Relaxed surfaces of CaCoO3 (Pnma)

Miller indices refer to the conventional cell with roughly a = 5.3 Å, b = 7.4 Å, c = 5.2 Å. A slab's termination, or an adsorbate's site, needn't be the most stable one. Unless it was free, the lattice is the bulk crystal's, which may come from another functional.

A (120) slab (32 Ca, 32 Co and 96 O atoms), relaxed in r2SCAN:
160
Lattice="10.3679 0 0 5.184 12.8582 0 0 0 26.8874" pbc="T T F"
O 5.564 7.31 7.128
O 10.748 7.31 7.129
O 4.153 1.054 7.572
O 9.337 1.054 7.572
Ca 5.148 5.292 8.2
Ca 10.332 5.292 8.2
Co 5.207 8.513 8.216
Co 10.391 8.513 8.216
O 7.451 11.647 8.246
O 12.635 11.647 8.246
Co 5.175 2.128 8.344
Co 10.359 2.128 8.344
O 1.37 3.136 8.326
O 6.553 3.136 8.325
O 2.801 5.393 8.331
O 7.984 5.393 8.331
Ca 5.071 11.883 8.384
Ca 10.255 11.883 8.384
O 4.121 9.806 8.617
O 9.305 9.806 8.617
O 6.655 9.161 9.009
O 11.839 9.161 9.009
O 4.094 3.298 9.217
O 9.278 3.298 9.217
O 0.512 0.912 9.614
O 5.696 0.912 9.614
Co 2.562 4.309 9.648
Co 7.746 4.309 9.648
Co 7.726 10.679 9.578
Co 12.91 10.679 9.578
Ca 2.733 1.266 9.729
Ca 7.917 1.266 9.729
Ca 7.701 7.277 9.692
Ca 12.885 7.277 9.692
O 4.764 7.385 9.709
O 9.947 7.385 9.709
O 6.197 5.314 10.153
O 11.381 5.314 10.153
O 8.912 12.142 10.303
O 14.096 12.142 10.302
O 6.183 11.395 10.532
O 11.367 11.395 10.532
O 3.693 5.397 10.901
O 8.877 5.397 10.901
O 2.216 3.159 11.052
O 7.4 3.159 11.052
Ca 5.218 9.4 11.077
Ca 10.402 9.4 11.077
O 8.117 9.657 11.105
O 13.301 9.657 11.105
Co 5.196 12.849 11.181
Co 10.38 12.849 11.181
Co 5.136 6.427 11.291
Co 10.32 6.427 11.291
Ca 5.121 3.479 11.373
Ca 10.305 3.479 11.373
O 6.689 7.506 11.652
O 11.873 7.506 11.652
O 4.117 1.466 11.753
O 9.301 1.466 11.753
O 1.551 0.739 12.028
O 6.735 0.739 12.028
O 4.125 7.564 12.357
O 9.309 7.564 12.357
Ca 7.712 11.581 12.478
Ca 12.896 11.581 12.478
Co 2.593 2.162 12.654
Co 7.777 2.162 12.653
O 5.608 5.325 12.74
O 10.792 5.325 12.74
Co 7.776 8.581 12.719
Co 12.96 8.581 12.719
O 9.938 11.916 12.723
O 15.122 11.916 12.723
Ca 2.651 5.59 12.911
Ca 7.835 5.59 12.911
O 6.244 9.687 13.094
O 11.428 9.687 13.094
O 3.658 3.589 13.373
O 8.842 3.589 13.373
O 6.245 2.924 13.558
O 11.429 2.924 13.558
O 8.856 9.717 13.747
O 14.04 9.717 13.747
Ca 5.212 0.931 13.997
Ca 10.396 0.931 13.997
O 2.98 1.179 14.182
O 8.164 1.179 14.182
O 7.371 7.526 14.18
O 12.555 7.526 14.18
Co 5.186 10.779 14.177
Co 10.37 10.779 14.177
Co 5.209 4.355 14.251
Co 10.393 4.355 14.251
Ca 5.153 7.785 14.404
Ca 10.337 7.785 14.404
O 6.688 11.796 14.541
O 11.872 11.796 14.541
O 4.161 5.757 14.863
O 9.345 5.757 14.863
O 6.758 5.066 15.179
O 11.942 5.066 15.179
O 9.268 11.838 15.253
O 14.452 11.838 15.253
Ca 2.561 3.029 15.523
Ca 7.745 3.029 15.523
Co 2.521 0.075 15.646
Co 7.705 0.075 15.646
Co 2.672 6.532 15.724
Co 7.856 6.532 15.724
O 5.56 9.692 15.801
O 10.744 9.692 15.801
Ca 7.829 9.94 15.756
Ca 13.013 9.94 15.756
O 4.846 3.357 15.886
O 10.03 3.357 15.886
O 1.038 1.114 16.019
O 6.222 1.114 16.019
O 3.659 7.941 16.299
O 8.843 7.941 16.299
O 3.581 1.135 16.728
O 8.765 1.135 16.728
O 6.385 7.226 16.652
O 11.569 7.226 16.652
Ca 5.447 5.226 17.21
Ca 10.631 5.226 17.21
O 7.314 11.896 17.159
O 12.498 11.896 17.158
Ca 5.065 12.066 17.25
Ca 10.249 12.066 17.25
Co 5.213 2.194 17.255
Co 10.397 2.194 17.255
O 3.263 5.662 17.332
O 8.447 5.662 17.332
Co 5.174 8.695 17.317
Co 10.358 8.695 17.317
O 1.617 3.243 17.708
O 6.801 3.243 17.708
O 9.188 10.119 17.789
O 14.372 10.119 17.789
O 4.1 3.335 18.519
O 9.284 3.335 18.519
Co 2.734 4.418 18.509
Co 7.918 4.418 18.509
O 6.675 9.589 18.47
O 11.859 9.589 18.47
O 5.461 1.122 18.56
O 10.645 1.122 18.56
Ca 7.71 7.514 18.552
Ca 12.894 7.514 18.552
Ca 2.633 1.294 18.728
Ca 7.817 1.294 18.728
O 4.89 7.727 18.658
O 10.074 7.727 18.658
Co 7.816 10.857 18.657
Co 13 10.857 18.657
O 6.905 5.444 19.352
O 12.089 5.444 19.352
O 8.412 12.089 19.606
O 13.596 12.089 19.606

A (121) slab (40 Ca, 40 Co and 120 O atoms), relaxed in r2SCAN:
200
Lattice="10.4219 0 0 -0.19 14.7957 0 0 0 27.7444" pbc="T T F"
O 3.889 3.459 7.507
O 8.824 3.604 7.508
O 3.755 10.887 7.53
O 8.756 10.973 7.546
O 6.74 0.159 7.578
O 1.454 7.144 7.578
O 6.638 7.579 7.561
O 1.37 14.567 7.569
O 5.276 5.511 8.066
O 5.174 12.903 8.082
O 0.203 1.733 8.313
Ca 2.84 5.391 8.396
O 0.21 9.159 8.368
Ca 2.712 12.825 8.397
Ca 2.671 1.756 8.54
Co 10.178 3.683 8.487
O 10.001 5.624 8.507
Ca 2.607 9.139 8.514
Co 10.104 11.069 8.534
O 9.927 13.025 8.492
Co -0.033 14.742 8.543
Co 5.152 3.702 8.616
Ca 7.694 5.684 8.606
Co 0.07 7.342 8.562
Co 5.331 7.367 8.612
Co 5.038 11.122 8.622
Ca 7.609 13.07 8.624
Co 5.24 14.766 8.633
Ca 7.735 1.918 8.771
Ca 7.604 9.33 8.788
O 5.291 1.834 8.968
O 5.174 9.252 8.954
O 1.351 3.856 9.202
O 1.253 11.309 9.299
O 3.732 7.185 9.406
O 3.644 14.586 9.439
O 9.021 0.221 9.628
O 6.705 3.887 9.589
O 8.94 7.65 9.586
O 6.586 11.301 9.63
O 9.288 3.346 10.145
O 4.046 4.026 10.125
O 6.377 7.037 10.159
O 1.133 7.169 10.182
O 9.204 10.757 10.184
O 3.884 11.441 10.152
O 6.288 14.389 10.165
O 1.049 14.63 10.163
O 2.651 1.954 10.819
O 2.586 9.309 10.771
Ca 0.117 1.684 11.093
Ca 0.083 5.299 11.075
O 8.243 5.509 11.139
Ca 0.065 9.087 11.067
Ca 0.019 12.754 11.102
O 7.439 1.794 11.188
Co 7.812 3.662 11.222
Co 7.797 7.342 11.223
Co 2.584 7.426 11.219
O 7.351 9.211 11.197
Co 7.729 11.075 11.24
O 8.164 12.893 11.185
Co 7.686 14.727 11.237
Ca 5.161 2.044 11.296
Co 2.639 3.683 11.315
Ca 5.058 9.431 11.293
Co 2.525 11.085 11.317
Co 2.485 14.778 11.258
Ca 5.089 5.616 11.395
Ca 4.964 13.027 11.432
O 2.537 5.438 11.519
O 2.451 12.901 11.591
O 4.166 0.207 12.329
O 1.038 3.405 12.254
O 6.332 3.963 12.3
O 4.065 7.559 12.288
O 9.259 7.705 12.336
O 1.021 10.775 12.288
O 6.227 11.358 12.303
O 9.351 0.273 12.373
O 1.492 0.296 12.791
O 3.825 3.36 12.802
O 8.853 3.449 12.753
O 6.712 7.047 12.751
O 1.414 7.685 12.792
O 3.732 10.762 12.783
O 8.784 10.854 12.801
O 6.613 14.423 12.759
O -0.008 5.542 13.36
O -0.064 12.919 13.405
Ca 7.97 1.621 13.737
Ca 7.95 5.379 13.671
Ca 7.865 9.018 13.728
Ca 7.882 12.792 13.694
O 5.702 1.812 13.829
Co 0 3.715 13.795
O 4.793 5.527 13.828
Co 5.19 7.395 13.817
O 5.603 9.232 13.823
Co -0.088 11.106 13.842
Co 0.05 0.021 13.879
Co 5.289 0 13.859
Co 5.241 3.658 13.891
Ca 2.502 5.774 13.888
Co -0.053 7.412 13.852
Co 5.15 11.071 13.88
O 4.69 12.951 13.859
Ca 2.402 13.216 13.944
Ca 2.465 1.975 14.003
Ca 2.399 9.366 14.037
O -0.005 1.868 14.27
O -0.08 9.271 14.282
O 1.495 3.943 14.815
O 3.738 0.341 14.937
O 8.871 7.059 14.907
O 3.727 7.675 14.883
O 1.491 11.357 14.868
O 8.777 14.463 14.946
O 6.692 4.049 15.003
O 6.611 11.449 14.991
O 1.122 7.148 15.335
O 4.171 3.398 15.429
O 9.345 3.984 15.381
O 6.239 7.18 15.418
O 4.064 10.806 15.412
O 9.291 11.396 15.404
O 0.979 14.565 15.378
O 6.121 14.571 15.421
O 7.87 1.865 16.007
O 7.795 9.263 15.997
Ca 5.409 1.724 16.31
Ca 5.289 9.106 16.3
Co 7.855 0.022 16.441
Co 2.59 3.723 16.416
Ca 5.308 5.355 16.404
Co 7.774 7.417 16.428
Co 7.743 11.118 16.448
Co 2.493 11.152 16.437
Ca 5.211 12.727 16.384
Co 2.665 0.033 16.462
O 2.241 1.926 16.511
Ca 10.345 2.098 16.545
Co 7.832 3.727 16.459
O 3 5.459 16.518
Co 2.536 7.425 16.472
O 2.126 9.356 16.493
O 2.93 13.039 16.49
Ca 10.255 5.686 16.582
Ca 10.253 9.522 16.56
Ca 10.138 13.132 16.626
O 7.799 5.554 16.894
O 7.695 12.938 16.889
O 9.261 7.645 17.4
O 9.305 0.281 17.47
O 1.141 4.027 17.501
O 6.337 10.732 17.531
O 1.064 11.485 17.487
O 3.978 0.509 17.601
O 6.428 3.354 17.554
O 3.913 7.726 17.557
O 6.719 0.266 18.076
O 9.012 3.476 18.093
O 6.63 7.682 18.097
O 8.904 10.837 18.094
O 3.635 10.917 18.149
O 1.366 7.133 18.24
O 1.276 14.583 18.157
O 3.793 3.484 18.423
O 5.265 5.573 18.748
O 5.103 12.988 18.681
Ca 2.78 5.467 18.948
Ca 2.628 12.885 18.902
Co 5.133 0.09 19.074
Co 10.3 0.099 19.086
Ca 2.643 1.693 19.127
Co 0.11 3.799 19.073
O 9.953 5.617 19.141
Co 5.066 7.478 19.08
Co 10.188 7.469 19.07
Ca 2.58 9.111 19.058
O 0.256 9.207 19.14
Co 5.213 11.108 19.06
Co 0.02 11.218 19.071
O 9.872 12.962 19.136
Ca 7.57 13.108 19.136
Ca 7.718 1.966 19.224
Co 5.379 3.673 19.16
Ca 7.646 5.696 19.157
Ca 7.553 9.412 19.243
O 0.368 1.874 19.255
O 5.145 9.281 19.581
O 5.389 1.804 19.669
O 8.975 0.189 20.127
O 3.775 7.229 20.127
O 8.824 7.619 20.086
O 1.315 11.295 20.116
O 3.655 14.611 20.126
O 6.698 3.882 20.211
O 1.344 4.017 20.166
O 6.487 11.337 20.155
